Relaxed structures: P-62m Yb3Si5(10-10) on Pnma LaAsTe(101)

2 cells of Yb3Si5(10-10) on 1 of LaAsTe(101), with [0001] along [010]; the film is strained by −0.3% and −4.9% in the plane and +0.7% along its normal. The learned potential PET-MAD placed the film on the substrate, for up to three pairs of terminations. DFT then relaxed up to 6 Å on each side of the interface, with the rest of the substrate held and the rest of the film rigid, and the same atoms of each slab alone.

The interface (16 As, 16 La, 20 Si, 16 Te and 12 Yb atoms), relaxed in r2SCAN+rVV10:
80
Lattice="4.1834 0 0 0 13.0274 0 0 0 50.4" pbc="T T F"
Te 3.124 1.297 6.817
La 1.031 3.659 7.342
Te 1.055 6.737 8.056
As 3.126 10.321 8.878
La 1.04 12.833 8.917
As 3.119 4.44 9.443
As 1.038 2.943 10.127
La 3.142 7.63 10.355
As 1.037 10.194 10.406
Te 3.135 0.506 11.283
La 3.138 3.692 12.417
Te 1.046 6.168 12.474
Te 3.138 9.535 13.207
La 1.046 12.012 13.264
Te 1.046 2.138 14.367
As 3.138 5.563 15.184
La 1.046 8.066 15.222
As 3.138 12.712 15.668
As 1.046 11.23 16.294
La 3.138 2.849 16.74
As 1.046 5.352 16.778
Te 3.138 8.777 17.595
La 3.138 11.931 18.698
Te 1.046 1.379 18.755
Te 3.138 4.747 19.488
La 1.046 7.223 19.546
Te 1.046 10.376 20.648
As 3.138 0.774 21.465
La 1.046 3.278 21.503
As 3.138 7.924 21.949
As 1.046 6.442 22.575
La 3.138 11.088 23.021
As 1.046 0.564 23.059
Te 3.138 3.989 23.876
La 3.138 7.142 24.979
Te 1.046 9.618 25.036
La 1.046 2.435 25.827
Te 3.138 12.986 25.769
Te 1.046 5.591 26.874
As 3.138 9.034 27.72
La 1.046 11.572 27.892
As 3.138 3.151 28.236
As 1.046 1.68 28.908
La 3.138 6.349 29.156
As 1.046 8.84 29.329
Te 3.138 12.335 30.251
La 3.138 2.446 31.216
Te 1.046 5.112 31.383
Si 1.046 1.398 33.276
Yb 3.138 12.163 33.321
Yb 3.138 6.274 33.441
Si 1.046 8.683 33.706
Si 1.046 4.607 35.066
Si 1.046 10.829 35.073
Si 1.046 0.246 35.25
Yb 3.138 2.407 35.326
Si 1.046 6.963 35.434
Yb 3.138 8.907 35.731
Yb 3.138 5.658 37.123
Yb 3.138 12.161 37.089
Si 1.046 3.581 37.239
Si 1.046 10.044 37.357
Si 1.046 1.215 37.466
Si 1.046 7.663 37.727
Yb 3.138 2.569 39.177
Si 1.046 5.044 39.179
Yb 3.138 9.082 39.177
Si 1.046 11.558 39.179
Si 1.044 1.438 41.141
Si 1.044 7.952 41.141
Si 1.049 3.74 41.164
Yb 3.138 5.893 41.24
Si 1.049 10.253 41.164
Yb 3.138 12.407 41.24
Si 1.045 0.54 43.288
Yb 3.137 2.645 43.33
Si 1.041 4.775 43.257
Si 1.045 7.054 43.288
Yb 3.137 9.158 43.33
Si 1.041 11.289 43.257

The strained slab of P-62m Yb3Si5(10-10) alone (20 Si and 12 Yb atoms), relaxed in r2SCAN+rVV10:
32
Lattice="4.1834 0 0 0 13.0274 0 0 0 24" pbc="T T F"
Si 1.046 1.448 7.18
Si 1.046 7.962 7.18
Yb 3.138 5.892 7.293
Yb 3.138 12.406 7.293
Si 1.046 4.506 8.911
Si 1.046 11.02 8.911
Si 1.046 0.33 9.197
Yb 3.138 2.406 9.197
Si 1.046 6.844 9.197
Yb 3.138 8.919 9.197
Yb 3.138 5.614 10.957
Yb 3.138 12.127 10.957
Si 1.046 3.487 11.094
Si 1.046 10.001 11.094
Si 1.046 1.144 11.425
Si 1.046 7.657 11.425
Yb 3.138 2.485 12.999
Si 1.046 4.961 13.001
Yb 3.138 8.999 12.999
Si 1.046 11.475 13.001
Si 1.044 1.355 14.963
Si 1.048 3.656 14.986
Si 1.044 7.869 14.963
Si 1.048 10.17 14.986
Yb 3.137 5.81 15.062
Yb 3.137 12.323 15.062
Si 1.045 0.457 17.11
Si 1.041 4.692 17.079
Si 1.045 6.971 17.11
Si 1.041 11.205 17.079
Yb 3.137 2.561 17.152
Yb 3.137 9.075 17.152

The interface (16 As, 16 La, 20 Si, 16 Te and 12 Yb atoms), relaxed in r2SCAN+rVV10:
80
Lattice="4.1834 0 0 0 13.0274 0 0 0 50.4" pbc="T T F"
Te 3.124 1.297 6.778
La 1.031 3.659 7.303
Te 1.055 6.737 8.017
As 3.126 10.321 8.839
La 1.04 12.833 8.878
As 3.119 4.44 9.405
As 1.038 2.943 10.088
La 3.142 7.63 10.317
As 1.037 10.194 10.367
Te 3.135 0.506 11.245
La 3.138 3.692 12.378
Te 1.046 6.168 12.435
Te 3.138 9.535 13.169
La 1.046 12.012 13.226
Te 1.046 2.138 14.328
As 3.138 5.563 15.145
La 1.046 8.066 15.184
As 3.138 12.712 15.63
As 1.046 11.23 16.255
La 3.138 2.849 16.701
As 1.046 5.352 16.74
Te 3.138 8.777 17.556
Te 1.046 1.379 18.716
La 3.138 11.931 18.659
Te 3.138 4.747 19.45
La 1.046 7.223 19.507
Te 1.046 10.376 20.609
As 3.138 0.774 21.426
La 1.046 3.278 21.465
As 3.138 7.924 21.911
As 1.046 6.442 22.536
As 1.046 0.564 23.021
La 3.138 11.088 22.982
Te 3.138 3.989 23.838
La 3.138 7.142 24.94
Te 1.046 9.618 24.997
Te 3.138 12.986 25.731
La 1.046 2.435 25.788
Te 1.046 5.589 26.852
As 3.138 9.01 27.712
La 1.046 11.554 27.862
As 3.139 3.111 28.193
As 1.048 1.62 28.824
La 3.139 6.345 29.139
As 1.046 8.832 29.328
Te 3.138 12.207 30.244
Te 1.048 4.856 31.131
La 3.141 2.296 31.153
Si 1.051 1.175 33.234
Si 1.053 7.763 33.237
Yb 3.143 12.058 33.342
Yb 3.143 5.616 33.5
Si 1.052 10.059 33.497
Si 1.052 3.475 33.613
Yb 3.144 2.286 35.206
Yb 3.144 8.81 35.164
Si 1.052 0.126 35.364
Si 1.052 6.722 35.374
Si 1.052 4.332 35.821
Si 1.053 10.776 35.79
Si 1.052 1.663 37.195
Si 1.053 8.251 37.21
Yb 3.144 5.819 37.307
Yb 3.144 12.298 37.279
Si 1.053 0.325 39.133
Si 1.053 4.551 39.079
Si 1.053 6.839 39.133
Si 1.053 11.065 39.079
Yb 3.144 2.473 39.204
Yb 3.144 8.987 39.204
Si 1.051 1.353 41.24
Si 1.054 3.651 41.249
Yb 3.146 5.753 41.246
Si 1.051 7.867 41.24
Si 1.054 10.165 41.249
Yb 3.146 12.267 41.246
Yb 3.147 2.463 43.178
Yb 3.147 8.976 43.178
Si 1.05 4.614 43.324
Si 1.05 11.128 43.324

The strained slab of P-62m Yb3Si5(10-10) alone (20 Si and 12 Yb atoms), relaxed in r2SCAN+rVV10:
32
Lattice="4.1834 0 0 0 13.0274 0 0 0 24" pbc="T T F"
Si 1.056 1.206 6.999
Si 1.056 7.72 6.999
Si 1.056 3.529 7.085
Si 1.056 10.043 7.086
Yb 3.148 5.601 7.178
Yb 3.147 12.114 7.179
Yb 3.147 2.325 8.966
Yb 3.148 8.838 8.966
Si 1.056 0.201 9.125
Si 1.056 6.715 9.124
Si 1.056 4.362 9.319
Si 1.056 10.876 9.319
Si 1.056 1.626 11.018
Si 1.056 8.14 11.018
Yb 3.147 5.699 11.081
Yb 3.147 12.213 11.081
Si 1.056 4.475 12.914
Si 1.056 10.989 12.914
Si 1.056 0.249 12.968
Yb 3.147 2.397 13.039
Si 1.056 6.763 12.968
Yb 3.147 8.911 13.039
Si 1.054 1.277 15.074
Si 1.057 3.575 15.083
Yb 3.149 5.677 15.08
Si 1.054 7.791 15.074
Si 1.057 10.089 15.083
Yb 3.149 12.191 15.08
Yb 3.15 2.387 17.013
Yb 3.15 8.9 17.013
Si 1.053 4.538 17.159
Si 1.053 11.052 17.159
